Relaxed crystal structures

Li8Nb2O9 (P-1), relaxed in r2SCAN:
{"group": "P-1", "cell": {"a": 5.845, "b": 8.763, "c": 15.144, "alpha": 87.15, "beta": 79.16, "gamma": 70.65}, "sites": [["Li", "2i", 0.0216, 0.1257, 0.0429], ["Li", "2i", 0.0672, 0.6216, 0.462], ["Li", "2i", 0.0913, 0.8776, 0.7368], ["Li", "2i", 0.0957, 0.4083, 0.1429], ["Li", "2i", 0.1705, 0.6239, 0.2383], ["Li", "2i", 0.1751, 0.8702, 0.5372], ["Li", "2i", 0.2056, 0.3732, 0.9605], ["Li", "2i", 0.2445, 0.909, 0.3459], ["Li", "2i", 0.2856, 0.6274, 0.0498], ["Li", "2i", 0.2897, 0.3758, 0.7625], ["Li", "2i", 0.3297, 0.1289, 0.4456], ["Li", "2i", 0.3684, 0.8394, 0.1599], ["Li", "2i", 0.416, 0.3789, 0.5235], ["Li", "2i", 0.4395, 0.8771, 0.9781], ["Li", "2i", 0.4496, 0.1246, 0.261], ["Li", "2i", 0.4741, 0.6589, 0.6483], ["Nb", "2i", 0.0065, 0.3735, 0.3498], ["Nb", "2i", 0.1413, 0.1245, 0.8565], ["Nb", "2i", 0.2426, 0.1274, 0.6385], ["Nb", "2i", 0.3924, 0.6237, 0.8553], ["O", "2i", 0.0229, 0.3555, 0.8567], ["O", "2i", 0.0367, 0.1369, 0.5546], ["O", "2i", 0.0422, 0.8739, 0.2523], ["O", "2i", 0.1005, 0.6342, 0.9404], ["O", "2i", 0.1034, 0.3764, 0.6574], ["O", "2i", 0.1302, 0.1431, 0.3436], ["O", "2i", 0.1462, 0.8877, 0.0629], ["O", "2i", 0.193, 0.6235, 0.7494], ["O", "2i", 0.2053, 0.3842, 0.4365], ["O", "2i", 0.2638, 0.8731, 0.8429], ["O", "2i", 0.2775, 0.6142, 0.5593], ["O", "2i", 0.3094, 0.3725, 0.2471], ["O", "2i", 0.3401, 0.113, 0.9437], ["O", "2i", 0.359, 0.8961, 0.643], ["O", "2i", 0.4217, 0.364, 0.0563], ["O", "2i", 0.4238, 0.1251, 0.7506], ["O", "2i", 0.4747, 0.8575, 0.441], ["O", "2i", 0.4882, 0.6059, 0.1558]]}

Li4CdO3 (R-3m), relaxed in r2SCAN:
{"group": "R-3m", "cell": {"a": 3.265, "c": 24.193}, "sites": [["Li", "6c", 0, 0, 0.1933], ["Li", "6c", 0, 0, 0.4177], ["Cd", "3a", 0, 0, 0], ["O", "3b", 0, 0, 0.5], ["O", "6c", 0, 0, 0.2744]]}

Li2PbO3 (C2/c), relaxed in r2SCAN:
{"group": "C2/c", "cell": {"a": 5.476, "b": 9.494, "c": 10.163, "beta": 100.28}, "sites": [["Li", "8f", 0.2288, 0.0754, -0.0012], ["Li", "4d", 0.25, 0.25, 0.5], ["Li", "4e", 0, 0.085, 0.25], ["Pb", "4e", 0, 0.4163, 0.25], ["Pb", "4e", 0, 0.7488, 0.25], ["O", "8f", 0.1307, 0.2538, 0.1285], ["O", "8f", 0.1207, 0.582, 0.1287], ["O", "8f", 0.129, 0.9109, 0.125]]}
